Relaxed structures from a DFT study of Ti on Hf's site next to a vacancy of O in HfO2 (P21/c); on the O site with 4 Hf at a mean 2.20 Å

They can include metastable forms, forms that only their symmetry keeps from distorting, and reference structures, such as a clean host or a free molecule. Many lattices were held, and may come from another functional. Learned potentials proposed many of the starting structures, and made any amorphous part.

A supercell with the defect (47 Hf, 95 O and 1 Ti atoms, charge -2, net moment 2 μB), relaxed in HSE06:
143
Lattice="-4.2489 10.3633 -5.2169 4.2489 10.3633 5.2169 11.0918 -5.1816 -5.2374" pbc="T T T"
Hf 7.749 5.439 -8.884
O 6.106 6.466 -7.995
O 6.649 3.836 -7.727
O 8.496 6.026 -7.077
O 8.481 0.866 -7.048
O 3.347 6.044 -7.025
O 8.482 11.239 -7.046
Hf 5.127 10.09 -6.757
Hf 5.118 5.014 -6.744
Ti 7.226 7.642 -6.383
Hf 7.305 2.375 -6.32
Hf 2.189 7.553 -6.3
O 9.018 -1.711 -6.027
O 9.034 3.437 -6.039
O 3.917 3.472 -6.023
O -1.207 8.638 -6.03
O 3.865 8.654 -6.017
O 9.056 8.669 -6.034
O 10.871 -3.919 -5.36
O 10.855 1.243 -5.353
O 10.868 6.433 -5.354
O 5.743 1.259 -5.346
O 0.615 6.431 -5.337
O 5.628 6.415 -5.286
O 0.636 11.618 -5.349
O 10.849 11.613 -5.348
O 5.747 11.653 -5.348
O 6.241 3.919 -5.121
O 1.09 9.109 -5.109
O 6.175 9.169 -5.117
O 8.059 1.704 -4.441
O 2.905 6.92 -4.404
O 8.04 6.886 -4.416
O -2.141 12.067 -4.45
O 2.938 12.08 -4.43
O 8.057 12.082 -4.434
Hf 4.662 2.818 -4.151
Hf 4.678 7.978 -4.178
Hf 9.7 7.979 -4.206
Hf 4.656 13.169 -4.155
Hf 9.779 -2.387 -4.102
Hf 9.769 2.805 -4.149
Hf -0.464 7.986 -4.135
Hf -0.456 13.175 -4.142
Hf 9.767 13.186 -4.144
Hf 6.892 0.217 -3.693
Hf 11.979 0.196 -3.704
Hf 1.759 5.407 -3.688
Hf 6.875 5.435 -3.741
Hf 11.98 5.403 -3.711
Hf 1.766 10.571 -3.692
Hf 6.865 10.585 -3.721
Hf 11.977 10.566 -3.713
Hf 6.879 15.764 -3.7
O 8.586 -0.897 -3.413
O 3.473 4.315 -3.415
O 8.589 4.3 -3.427
O -1.635 9.471 -3.424
O 3.474 9.49 -3.408
O 8.581 9.5 -3.417
O 3.474 14.674 -3.418
O 8.574 14.663 -3.42
O 5.3 1.326 -2.741
O 10.423 1.326 -2.74
O 0.189 6.516 -2.722
O 5.306 6.522 -2.707
O 10.426 6.508 -2.743
O 0.209 11.703 -2.733
O 5.308 11.697 -2.738
O 10.421 11.696 -2.74
O 5.296 16.876 -2.735
O 5.774 -1.341 -2.504
O 0.666 3.848 -2.483
O 5.776 3.836 -2.507
O 10.901 3.843 -2.508
O 0.676 9.028 -2.5
O 5.792 9.027 -2.506
O 10.894 9.033 -2.508
O 0.679 14.211 -2.502
O 5.778 14.205 -2.501
O 2.507 0.874 -1.825
O 7.623 0.88 -1.84
O 2.497 6.052 -1.801
O 7.61 6.05 -1.816
O 12.736 6.062 -1.825
O 2.512 11.241 -1.813
O 7.617 11.241 -1.817
O 2.499 16.414 -1.811
Hf 9.33 4.972 -1.551
Hf 4.219 -0.219 -1.536
Hf -0.905 4.956 -1.513
Hf 4.228 4.967 -1.537
Hf 4.222 10.143 -1.545
Hf 9.334 10.144 -1.545
Hf -0.941 10.169 -1.542
Hf -0.907 15.305 -1.515
Hf 4.217 15.327 -1.535
Hf 1.332 2.369 -1.079
Hf 6.453 2.362 -1.106
Hf 11.554 2.367 -1.102
Hf 1.318 7.564 -1.079
Hf 6.438 7.552 -1.095
Hf 11.555 7.562 -1.099
Hf 1.321 12.738 -1.082
Hf 6.458 12.745 -1.092
Hf 1.317 17.92 -1.078
O 3.048 3.466 -0.811
O 8.155 3.469 -0.811
O 13.269 3.472 -0.816
O 3.042 8.648 -0.803
O 8.152 8.646 -0.812
O 3.049 13.823 -0.806
O 4.871 6.439 -0.114
O 9.974 6.446 -0.136
O 4.885 11.621 -0.125
O 5.355 3.93 0.105
O 10.464 3.94 0.101
O 0.24 9.101 0.128
O 5.351 9.108 0.108
O 10.46 9.109 0.102
O 0.277 14.285 0.116
O 5.354 14.291 0.115
O 0.236 19.469 0.117
O 0.244 3.91 0.154
O 2.06 6.923 0.808
O 7.182 6.901 0.793
O 12.27 6.906 0.791
O 2.083 12.074 0.796
O 7.188 12.087 0.794
O 2.069 17.253 0.795
Hf 3.778 7.993 1.083
Hf 8.903 7.987 1.068
Hf 3.789 13.172 1.078
Hf 6.003 5.402 1.523
Hf 6.009 10.583 1.514
O 2.623 4.319 1.791
O 2.616 9.5 1.815
O 7.72 9.49 1.794
O 2.614 14.668 1.809
O 4.452 6.534 2.488
O 4.449 11.702 2.486
O 4.923 9.04 2.724
Hf 3.36 10.151 3.703
